Relaxed structures: P-421c Pd4S(001) on P-3m1 Ge2Sb2Te5(0001)

3 cells of Pd4S(001) on 5 of Ge2Sb2Te5(0001), with [1-10] along [1-100]; the film is strained by +1.2% and −2.6% in the plane and +1.4% along its normal. The learned potential PET-MAD placed the film on the substrate, for up to three pairs of terminations. DFT then relaxed up to 6 Å on each side of the interface, with the rest of the substrate held and the rest of the film rigid, and the same atoms of each slab alone.

The interface (20 Ge, 60 Pd, 15 S, 20 Sb and 50 Te atoms), relaxed in r2SCAN+rVV10:
165
Lattice="0 7.3495 0 -10.6082 -3.6748 0 0 0 60.48" pbc="T T F"
Te -8.483 -2.448 7.107
Te -10.605 1.227 7.107
Te -6.362 1.227 7.107
Te -2.118 1.227 7.107
Te -4.24 4.902 7.107
Sb -10.603 -3.671 8.813
Sb -8.481 0.004 8.813
Sb -4.238 0.004 8.813
Sb -6.359 3.679 8.813
Sb -2.116 3.679 8.813
Te -10.606 -1.223 10.829
Te -6.363 -1.223 10.829
Te -8.485 2.452 10.829
Te -4.241 2.452 10.829
Te -2.12 6.127 10.829
Ge -8.486 -2.45 12.488
Ge -6.365 1.225 12.488
Ge -2.122 1.225 12.488
Ge -4.243 4.9 12.488
Ge 0 4.9 12.488
Te -8.486 0 14.207
Te -4.243 0 14.207
Te 0 0 14.207
Te -6.365 3.675 14.207
Te -2.122 3.675 14.207
Ge -6.365 -1.225 15.926
Ge -8.486 2.45 15.926
Ge -4.243 2.45 15.926
Ge 0 2.45 15.926
Ge -2.122 6.125 15.926
Te -8.486 -2.45 17.585
Te -6.365 1.225 17.585
Te -2.122 1.225 17.585
Te -4.243 4.9 17.585
Te 0 4.9 17.585
Sb -8.486 0 19.615
Sb -4.243 0 19.615
Sb 0 0 19.615
Sb -6.365 3.675 19.615
Sb -2.122 3.675 19.615
Te -6.365 -1.225 21.317
Te -8.486 2.45 21.317
Te -4.243 2.45 21.317
Te 0 2.45 21.317
Te -2.122 6.125 21.317
Te -8.486 -2.45 24.428
Te -6.365 1.225 24.428
Te -2.122 1.225 24.428
Te -4.243 4.9 24.428
Te 0 4.9 24.428
Sb -8.486 0 26.13
Sb -4.243 0 26.13
Sb 0 0 26.13
Sb -6.365 3.675 26.13
Sb -2.122 3.675 26.13
Te -6.365 -1.225 28.16
Te -8.486 2.45 28.16
Te -4.243 2.45 28.16
Te 0 2.45 28.16
Te -2.122 6.125 28.16
Ge -8.486 -2.45 29.819
Ge -6.365 1.225 29.819
Ge -2.122 1.225 29.819
Ge -4.243 4.9 29.819
Ge 0 4.9 29.819
Te -8.486 0 31.538
Te -4.243 0 31.538
Te 0 0 31.538
Te -6.365 3.675 31.538
Te -2.122 3.675 31.538
Ge -6.365 -1.225 33.256
Ge -8.486 2.45 33.256
Ge -4.243 2.45 33.256
Ge 0 2.45 33.256
Ge -2.122 6.125 33.256
Te -8.531 -2.418 34.94
Te -2.131 1.181 34.862
Te -10.565 1.26 34.881
Te -6.41 1.253 34.93
Te -4.27 4.913 34.952
Sb -2.069 3.642 36.735
Sb -4.276 -0.073 36.773
Sb -8.524 -0.108 36.939
Sb -0.101 7.229 36.885
Sb -6.405 3.646 37.57
Te -2.228 5.965 38.608
Te -3.934 2.422 38.688
Te -0.199 2.347 38.768
Te -6.344 -0.898 38.922
Te -8.743 2.433 38.95
Pd -8.915 0.089 40.098
Pd -1.981 0.718 40.12
Pd -5.464 4.146 40.051
Pd -8.169 -2.751 40.256
Pd -4.759 0.688 40.415
Pd -1.071 4.319 40.42
Pd -7.122 2.024 41.177
Pd -3.466 5.729 41.216
Pd -10.106 2.789 41.271
Pd -10.571 -1.777 41.435
Pd -3.203 2.874 41.384
Pd -6.631 -0.862 41.543
S -1.466 5.842 42.347
S -5.174 2.187 42.403
S -8.601 -1.494 42.502
Pd -9.009 0.729 42.984
Pd -1.956 0.7 42.994
Pd -5.439 4.41 42.973
Pd -8.175 3.688 43.132
Pd -4.64 0.041 43.181
Pd -1.133 3.674 43.172
Pd -6.576 1.725 44.21
Pd -3.652 2.613 44.2
Pd -2.991 5.43 44.155
Pd -0.094 6.298 44.196
Pd -10.092 -1.951 44.259
Pd -7.149 -1.072 44.286
S -5.035 -1.494 45.118
S -8.636 2.188 45.124
S -1.585 2.184 45.107
Pd -9.056 0.045 45.97
Pd -1.984 0.045 45.97
Pd -4.679 0.653 45.963
Pd -5.52 3.719 45.97
Pd -8.216 4.328 45.963
Pd -1.143 4.328 45.963
Pd -6.569 -1.06 47.031
Pd -7.169 1.754 47.032
Pd -0.097 1.753 47.032
Pd -10.105 2.615 47.031
Pd -3.033 2.615 47.031
Pd -3.633 5.428 47.032
S -8.64 -1.482 47.955
S -5.104 2.193 47.955
S -1.568 5.868 47.955
Pd -4.681 0.036 48.793
Pd -9.061 0.669 48.797
Pd -1.989 0.669 48.797
Pd -8.217 3.711 48.793
Pd -1.145 3.711 48.793
Pd -5.525 4.343 48.797
Pd -10.064 -1.914 49.838
Pd -7.212 -1.053 49.836
Pd -6.528 1.761 49.838
Pd -3.676 2.622 49.836
Pd -2.992 5.436 49.838
Pd -0.14 6.296 49.836
S -5.1 -1.476 50.691
S -8.636 2.198 50.691
S -1.564 2.198 50.691
Pd -9.069 0.087 51.703
Pd -1.997 0.087 51.703
Pd -4.671 0.628 51.706
Pd -5.533 3.762 51.703
Pd -8.207 4.303 51.706
Pd -1.135 4.302 51.706
Pd -6.564 -1.008 52.579
Pd -7.176 1.723 52.581
Pd -0.104 1.723 52.581
Pd -10.1 2.667 52.579
Pd -3.028 2.667 52.579
Pd -3.64 5.398 52.581
S -8.639 -1.472 53.394
S -5.103 2.202 53.394
S -1.567 5.877 53.394

The strained slab of P-421c Pd4S(001) alone (60 Pd and 15 S atoms), relaxed in r2SCAN+rVV10:
75
Lattice="0 7.3495 0 -10.6082 -3.6748 0 0 0 25.92" pbc="T T F"
Pd -9.082 0.018 6.467
Pd -2.01 0.019 6.467
Pd -4.719 0.608 6.464
Pd -5.546 3.693 6.467
Pd -8.255 4.282 6.464
Pd -1.182 4.282 6.464
Pd -6.532 -1.128 7.407
Pd -7.267 1.753 7.405
Pd -0.195 1.753 7.406
Pd -10.068 2.546 7.407
Pd -2.996 2.547 7.408
Pd -3.731 5.428 7.405
S -8.667 -1.526 8.113
S -5.132 2.148 8.113
S -1.595 5.823 8.112
Pd -4.715 0.011 9.181
Pd -9.079 0.615 9.184
Pd -2.007 0.615 9.184
Pd -8.251 3.686 9.181
Pd -1.179 3.686 9.181
Pd -5.543 4.289 9.184
Pd -10.111 -1.942 10.211
Pd -7.217 -1.106 10.213
Pd -6.575 1.733 10.211
Pd -3.681 2.569 10.213
Pd -3.039 5.408 10.211
Pd -0.145 6.244 10.213
S -5.129 -1.528 11.098
S -8.665 2.147 11.098
S -1.593 2.147 11.098
Pd -9.084 0.005 11.976
Pd -2.012 0.005 11.976
Pd -4.707 0.614 11.969
Pd -5.548 3.68 11.976
Pd -8.243 4.289 11.969
Pd -1.171 4.289 11.969
Pd -6.597 -1.099 13.037
Pd -7.196 1.714 13.038
Pd -0.124 1.714 13.038
Pd -10.133 2.576 13.037
Pd -3.06 2.576 13.037
Pd -3.66 5.389 13.038
S -8.667 -1.521 13.961
S -5.131 2.154 13.961
S -1.595 5.829 13.961
Pd -4.708 -0.003 14.8
Pd -9.088 0.629 14.804
Pd -2.016 0.629 14.804
Pd -8.244 3.672 14.8
Pd -1.172 3.672 14.8
Pd -5.552 4.304 14.804
Pd -10.091 -1.953 15.844
Pd -7.24 -1.092 15.843
Pd -6.555 1.722 15.844
Pd -3.704 2.583 15.843
Pd -3.019 5.397 15.844
Pd -0.168 6.257 15.843
S -5.127 -1.516 16.697
S -8.663 2.159 16.697
S -1.591 2.159 16.697
Pd -9.097 0.048 17.709
Pd -2.025 0.048 17.709
Pd -4.699 0.588 17.712
Pd -5.561 3.723 17.709
Pd -8.235 4.263 17.712
Pd -1.162 4.263 17.712
Pd -6.592 -1.047 18.586
Pd -7.204 1.684 18.588
Pd -0.132 1.684 18.588
Pd -10.128 2.628 18.586
Pd -3.056 2.628 18.586
Pd -3.668 5.359 18.588
S -8.667 -1.511 19.4
S -5.13 2.163 19.4
S -1.595 5.838 19.4

The interface (20 Ge, 60 Pd, 15 S, 20 Sb and 50 Te atoms), relaxed in r2SCAN+rVV10:
165
Lattice="0 7.3495 0 -10.6082 -3.6748 0 0 0 60.48" pbc="T T F"
Te -8.483 -2.448 7.127
Te -10.605 1.227 7.127
Te -6.362 1.227 7.127
Te -2.118 1.227 7.127
Te -4.24 4.902 7.127
Sb -10.603 -3.671 8.833
Sb -8.481 0.004 8.833
Sb -4.238 0.004 8.833
Sb -6.359 3.679 8.833
Sb -2.116 3.679 8.833
Te -10.606 -1.223 10.849
Te -6.363 -1.223 10.849
Te -8.485 2.452 10.849
Te -4.241 2.452 10.849
Te -2.12 6.127 10.849
Ge -8.486 -2.45 12.509
Ge -6.365 1.225 12.509
Ge -2.122 1.225 12.509
Ge -4.243 4.9 12.509
Ge 0 4.9 12.509
Te -8.486 0 14.228
Te -4.243 0 14.228
Te 0 0 14.228
Te -6.365 3.675 14.228
Te -2.122 3.675 14.228
Ge -6.365 -1.225 15.946
Ge -8.486 2.45 15.946
Ge -4.243 2.45 15.946
Ge 0 2.45 15.946
Ge -2.122 6.125 15.946
Te -8.486 -2.45 17.606
Te -6.365 1.225 17.606
Te -2.122 1.225 17.606
Te -4.243 4.9 17.606
Te 0 4.9 17.606
Sb -8.486 0 19.635
Sb -4.243 0 19.635
Sb 0 0 19.635
Sb -6.365 3.675 19.635
Sb -2.122 3.675 19.635
Te -6.365 -1.225 21.337
Te -8.486 2.45 21.337
Te -4.243 2.45 21.337
Te 0 2.45 21.337
Te -2.122 6.125 21.337
Te -8.486 -2.45 24.448
Te -6.365 1.225 24.448
Te -2.122 1.225 24.448
Te -4.243 4.9 24.448
Te 0 4.9 24.448
Sb -8.486 0 26.151
Sb -4.243 0 26.151
Sb 0 0 26.151
Sb -6.365 3.675 26.151
Sb -2.122 3.675 26.151
Te -6.365 -1.225 28.18
Te -8.486 2.45 28.18
Te -4.243 2.45 28.18
Te 0 2.45 28.18
Te -2.122 6.125 28.18
Ge -8.486 -2.45 29.839
Ge -6.365 1.225 29.839
Ge -2.122 1.225 29.839
Ge -4.243 4.9 29.839
Ge 0 4.9 29.839
Te -8.486 0 31.558
Te -4.243 0 31.558
Te 0 0 31.558
Te -6.365 3.675 31.558
Te -2.122 3.675 31.558
Ge -6.365 -1.225 33.276
Ge -8.486 2.45 33.276
Ge -4.243 2.45 33.276
Ge 0 2.45 33.276
Ge -2.122 6.125 33.276
Te -6.341 1.229 34.876
Te -4.259 4.919 34.907
Te -8.468 -2.455 34.974
Te -2.156 1.26 34.963
Te -0.022 4.908 34.979
Sb -8.505 0.104 36.842
Sb -6.322 3.661 36.877
Sb -0.045 7.243 36.931
Sb -4.176 0.045 36.983
Sb -2.208 3.673 37.078
Te -6.478 -1.303 38.627
Te -10.542 -1.135 38.662
Te -8.504 2.582 38.696
Te -2.106 6.218 38.829
Te -4.167 2.327 38.941
Pd -8.461 -2.473 40.14
Pd -8.944 0.468 40.255
Pd -1.949 1.206 40.318
Pd -4.816 0.134 40.417
Pd -1.279 3.978 40.425
Pd -5.402 4.678 40.534
S -10.444 -3.075 41.419
S -6.896 0.782 41.439
S -3.326 4.386 41.523
Pd -3.819 2.2 42.126
Pd -2.863 -0.805 42.172
Pd -0.179 5.795 42.207
Pd -7.271 -1.397 42.298
Pd -10.021 -0.889 42.3
Pd -6.492 2.896 42.294
Pd -8.95 3.953 43.216
Pd -5.375 0.283 43.278
Pd -8.351 1.117 43.259
Pd -1.315 1.113 43.251
Pd -1.897 3.919 43.309
Pd -4.781 4.821 43.338
S -10.411 0.657 44.205
S -3.338 0.68 44.23
S -6.893 4.376 44.2
Pd -3.778 2.801 45.046
Pd -0.196 6.498 45.027
Pd -9.999 -1.474 45.084
Pd -7.29 -0.843 45.083
Pd -6.469 2.217 45.075
Pd -2.888 5.915 45.07
Pd -4.802 0.257 46.115
Pd -8.932 1.107 46.116
Pd -1.859 1.107 46.116
Pd -8.338 3.932 46.115
Pd -1.266 3.932 46.115
Pd -5.396 4.782 46.116
S -10.402 -2.996 47.043
S -6.866 0.679 47.043
S -3.33 4.354 47.043
Pd -7.286 -1.465 47.892
Pd -9.981 -0.856 47.886
Pd -2.909 -0.856 47.886
Pd -3.75 2.21 47.892
Pd -6.445 2.819 47.886
Pd -0.214 5.885 47.892
Pd -5.385 0.225 48.89
Pd -8.921 3.9 48.89
Pd -1.849 3.9 48.89
Pd -8.264 1.073 49.121
Pd -1.192 1.073 49.121
Pd -4.728 4.747 49.121
S -10.407 0.623 49.794
S -3.335 0.623 49.794
S -6.871 4.298 49.794
Pd -9.604 -1.336 50.579
Pd -6.068 2.339 50.579
Pd -2.532 6.013 50.579
Pd -6.889 -1.018 50.75
Pd -10.425 2.656 50.75
Pd -3.353 2.656 50.75
Pd -4.679 0.283 51.816
Pd -8.215 3.958 51.816
Pd -1.143 3.958 51.816
Pd -8.078 1.142 52.025
Pd -1.006 1.142 52.025
Pd -4.542 4.816 52.025
Pd -9.448 -0.836 53.188
Pd -5.912 2.838 53.188
Pd -2.376 6.513 53.188
Pd -6.788 -1.646 53.343
Pd -10.324 2.029 53.343
Pd -3.252 2.029 53.343
S -9.886 -3.084 53.376
S -6.351 0.59 53.376
S -2.814 4.265 53.376

The strained slab of P-421c Pd4S(001) alone (60 Pd and 15 S atoms), relaxed in r2SCAN+rVV10:
75
Lattice="0 7.3495 0 -10.6082 -3.6748 0 0 0 26.88" pbc="T T F"
S -3.224 5.226 6.911
Pd -7.94 4.314 7.102
Pd -1.141 4.413 7.143
Pd -4.58 0.952 7.249
S -6.828 1.216 7.241
Pd -9.043 1.652 7.318
Pd -5.428 -1.868 7.409
Pd -1.763 1.627 7.379
S -10.131 -2.647 7.538
Pd -3.665 3.361 8.109
Pd -7.505 -0.598 8.428
Pd -3.018 -0.679 8.676
Pd -6.332 2.892 8.741
Pd -0.337 6.587 8.665
Pd -10.151 -0.677 8.789
Pd -8.802 -2.971 9.682
Pd -5.439 0.421 9.804
Pd -1.816 4.334 9.803
Pd -8.448 1.532 9.957
Pd -1.432 1.455 10.005
Pd -4.83 5.008 9.989
S -3.405 0.639 10.744
S -10.393 0.692 10.798
S -6.834 4.33 10.788
Pd -7.317 -0.822 11.447
Pd -3.719 2.853 11.39
Pd -0.172 6.583 11.476
Pd -9.996 -1.438 11.66
Pd -6.415 2.245 11.665
Pd -2.89 5.949 11.689
Pd -4.825 0.263 12.67
Pd -8.954 1.113 12.672
Pd -1.882 1.113 12.672
Pd -8.361 3.938 12.67
Pd -1.289 3.938 12.67
Pd -5.418 4.788 12.672
S -10.425 -2.99 13.598
S -6.888 0.685 13.598
S -3.352 4.36 13.598
Pd -7.308 -1.459 14.448
Pd -10.004 -0.85 14.441
Pd -2.931 -0.85 14.441
Pd -3.772 2.216 14.448
Pd -6.468 2.825 14.441
Pd -0.236 5.891 14.448
Pd -5.408 0.231 15.445
Pd -8.944 3.906 15.445
Pd -1.872 3.906 15.445
Pd -8.287 1.079 15.677
Pd -1.214 1.079 15.677
Pd -4.75 4.753 15.677
S -10.43 0.629 16.35
S -3.358 0.629 16.35
S -6.894 4.303 16.35
Pd -9.627 -1.33 17.134
Pd -6.091 2.345 17.134
Pd -2.555 6.019 17.134
Pd -6.912 -1.012 17.305
Pd -10.448 2.662 17.305
Pd -3.376 2.662 17.305
Pd -4.702 0.289 18.371
Pd -8.238 3.964 18.371
Pd -1.165 3.964 18.371
Pd -8.1 1.148 18.58
Pd -1.028 1.148 18.58
Pd -4.564 4.822 18.58
Pd -9.471 -0.83 19.744
Pd -2.399 -0.83 19.744
Pd -5.935 2.844 19.744
S -9.909 -3.079 19.932
Pd -6.811 -1.64 19.898
S -6.373 0.596 19.932
Pd -10.347 2.035 19.898
Pd -3.275 2.035 19.898
S -2.837 4.271 19.932

The interface (20 Ge, 60 Pd, 15 S, 20 Sb and 50 Te atoms), relaxed in r2SCAN+rVV10:
165
Lattice="0 7.3495 0 -10.6082 -3.6748 0 0 0 60.48" pbc="T T F"
Te -8.483 -2.448 6.946
Te -10.605 1.227 6.946
Te -6.362 1.227 6.946
Te -2.118 1.227 6.946
Te -4.24 4.902 6.946
Sb -10.603 -3.671 8.652
Sb -8.481 0.004 8.652
Sb -4.238 0.004 8.652
Sb -6.359 3.679 8.652
Sb -2.116 3.679 8.652
Te -10.606 -1.223 10.668
Te -6.363 -1.223 10.668
Te -8.485 2.452 10.668
Te -4.241 2.452 10.668
Te -2.12 6.127 10.668
Ge -8.486 -2.45 12.328
Ge -6.365 1.225 12.328
Ge -2.122 1.225 12.328
Ge -4.243 4.9 12.328
Ge 0 4.9 12.328
Te -8.486 0 14.046
Te -4.243 0 14.046
Te 0 0 14.046
Te -6.365 3.675 14.046
Te -2.122 3.675 14.046
Ge -6.365 -1.225 15.765
Ge -8.486 2.45 15.765
Ge -4.243 2.45 15.765
Ge 0 2.45 15.765
Ge -2.122 6.125 15.765
Te -8.486 -2.45 17.424
Te -6.365 1.225 17.424
Te -2.122 1.225 17.424
Te -4.243 4.9 17.424
Te 0 4.9 17.424
Sb -8.486 0 19.454
Sb -4.243 0 19.454
Sb 0 0 19.454
Sb -6.365 3.675 19.454
Sb -2.122 3.675 19.454
Te -6.365 -1.225 21.156
Te -8.486 2.45 21.156
Te -4.243 2.45 21.156
Te 0 2.45 21.156
Te -2.122 6.125 21.156
Te -8.486 -2.45 24.267
Te -6.365 1.225 24.267
Te -2.122 1.225 24.267
Te -4.243 4.9 24.267
Te 0 4.9 24.267
Sb -8.486 0 25.969
Sb -4.243 0 25.969
Sb 0 0 25.969
Sb -6.365 3.675 25.969
Sb -2.122 3.675 25.969
Te -6.365 -1.225 27.999
Te -8.486 2.45 27.999
Te -4.243 2.45 27.999
Te 0 2.45 27.999
Te -2.122 6.125 27.999
Ge -8.486 -2.45 29.658
Ge -6.365 1.225 29.658
Ge -2.122 1.225 29.658
Ge -4.243 4.9 29.658
Ge 0 4.9 29.658
Te -8.486 0 31.377
Te -4.243 0 31.377
Te 0 0 31.377
Te -6.365 3.675 31.377
Te -2.122 3.675 31.377
Ge -6.365 -1.225 33.095
Ge -8.486 2.45 33.095
Ge -4.243 2.45 33.095
Ge 0 2.45 33.095
Ge -2.122 6.125 33.095
Te -6.359 1.236 34.72
Te -2.187 1.23 34.741
Te -4.261 4.899 34.749
Te -8.46 -2.42 34.758
Te -0.006 4.948 34.778
Sb -10.585 -3.619 36.715
Sb -4.253 -0.015 36.741
Sb -8.466 0.035 36.848
Sb -6.396 3.682 36.804
Sb -2.144 3.712 36.783
Te -2.024 6.173 38.441
Te -10.592 -1.028 38.547
Te -4.235 2.389 38.511
Te -8.652 2.528 38.527
Te -6.461 -1.334 38.593
Pd -0.019 5.675 40.382
S -7.002 1.046 40.706
S -3.675 4.917 40.806
Pd -7.423 -1.215 41.126
Pd -10.207 -0.784 41.143
S -0.487 0.58 41.064
Pd -3.864 2.657 41.1
Pd -2.761 -0.349 41.431
Pd -6.603 3.235 41.446
Pd -1.824 4.527 42.135
Pd -5.366 0.712 42.243
Pd -8.672 1.321 42.247
Pd -9.172 -3.175 42.305
Pd -5.074 5.31 42.5
Pd -1.645 1.807 42.624
S -10.569 0.915 43.424
S -7.151 4.512 43.352
S -3.529 0.876 43.525
Pd -7.376 -0.611 43.94
Pd -3.871 3.127 43.935
Pd -10.068 -1.215 44.124
Pd -0.4 6.775 44.137
Pd -6.618 2.368 44.17
Pd -3.066 6.083 44.203
Pd -9.087 1.307 45.229
Pd -8.513 4.119 45.248
Pd -1.44 4.121 45.217
Pd -5.594 4.922 45.233
Pd -4.996 0.389 45.277
Pd -2.055 1.348 45.324
S -10.583 -2.793 46.154
S -7.047 0.882 46.154
S -3.511 4.556 46.154
Pd -7.467 -1.262 47.003
Pd -10.162 -0.653 46.996
Pd -3.09 -0.653 46.996
Pd -3.931 2.412 47.003
Pd -6.626 3.021 46.996
Pd -0.395 6.087 47.003
Pd -5.58 0.446 48.065
Pd -8.516 1.308 48.064
Pd -1.444 1.308 48.064
Pd -9.116 4.121 48.065
Pd -2.043 4.121 48.065
Pd -4.98 4.983 48.064
S -10.587 0.891 48.986
S -3.515 0.891 48.986
S -7.051 4.566 48.986
Pd -10.174 -1.252 49.802
Pd -7.464 -0.65 49.81
Pd -6.638 2.423 49.802
Pd -3.928 3.025 49.81
Pd -3.102 6.098 49.802
Pd -0.392 6.7 49.81
Pd -4.988 0.468 50.866
Pd -9.112 1.308 50.865
Pd -2.039 1.308 50.865
Pd -8.524 4.143 50.866
Pd -1.452 4.143 50.866
Pd -5.575 4.983 50.865
S -10.584 -2.788 51.96
S -7.048 0.887 51.96
S -3.512 4.561 51.96
Pd -7.469 -1.29 52.649
Pd -10.156 -0.613 52.64
Pd -3.084 -0.613 52.64
Pd -3.933 2.385 52.649
Pd -6.62 3.061 52.64
Pd -0.397 6.06 52.649
Pd -5.496 0.429 53.582
Pd -8.594 1.349 53.582
Pd -1.522 1.349 53.582
Pd -9.032 4.104 53.582
Pd -1.96 4.104 53.582
Pd -5.058 5.023 53.582

The strained slab of P-421c Pd4S(001) alone (60 Pd and 15 S atoms), relaxed in r2SCAN+rVV10:
75
Lattice="0 7.3495 0 -10.6082 -3.6748 0 0 0 26.88" pbc="T T F"
S -10.604 -2.799 6.992
S -7.07 0.875 6.993
S -3.534 4.55 6.992
Pd -7.514 -1.292 7.779
Pd -10.188 -0.628 7.77
Pd -3.116 -0.629 7.771
Pd -3.977 2.383 7.779
Pd -6.652 3.046 7.771
Pd -0.442 6.059 7.778
Pd -5.625 0.429 8.725
Pd -8.537 1.317 8.714
Pd -1.464 1.317 8.712
Pd -9.161 4.103 8.726
Pd -2.089 4.103 8.724
Pd -5.001 4.992 8.713
S -3.542 0.887 9.631
S -7.079 4.562 9.631
S -0.007 4.562 9.631
Pd -10.198 -1.261 10.529
Pd -7.511 -0.64 10.539
Pd -6.662 2.414 10.529
Pd -3.975 3.034 10.539
Pd -3.126 6.089 10.529
Pd -0.439 6.709 10.539
Pd -5.006 0.454 11.562
Pd -9.162 1.329 11.563
Pd -2.09 1.329 11.563
Pd -8.542 4.129 11.561
Pd -1.47 4.129 11.562
Pd -5.626 5.004 11.563
S -7.083 0.895 12.483
S -0.011 0.895 12.483
S -3.547 4.569 12.483
Pd -7.503 -1.249 13.333
Pd -10.198 -0.64 13.326
Pd -3.126 -0.64 13.326
Pd -3.967 2.425 13.333
Pd -6.662 3.034 13.326
Pd -0.431 6.1 13.333
Pd -5.615 0.46 14.395
Pd -8.552 1.321 14.394
Pd -1.479 1.321 14.394
Pd -9.151 4.134 14.395
Pd -2.079 4.134 14.395
Pd -5.015 4.996 14.394
S -3.551 0.904 15.316
S -7.087 4.579 15.316
S -0.015 4.579 15.316
Pd -10.209 -1.239 16.132
Pd -7.5 -0.636 16.14
Pd -6.673 2.436 16.132
Pd -3.963 3.038 16.14
Pd -3.137 6.111 16.132
Pd -0.427 6.713 16.14
Pd -5.024 0.481 17.196
Pd -9.147 1.321 17.195
Pd -2.075 1.321 17.195
Pd -8.56 4.156 17.196
Pd -1.488 4.156 17.196
Pd -5.611 4.996 17.195
S -7.084 0.9 18.289
S -0.012 0.9 18.289
S -3.548 4.574 18.289
Pd -7.505 -1.276 18.978
Pd -10.192 -0.6 18.97
Pd -3.12 -0.6 18.97
Pd -3.969 2.398 18.978
Pd -6.656 3.075 18.97
Pd -0.432 6.073 18.978
Pd -5.532 0.443 19.912
Pd -8.63 1.362 19.911
Pd -1.558 1.362 19.911
Pd -9.068 4.117 19.912
Pd -1.996 4.117 19.912
Pd -5.094 5.036 19.911
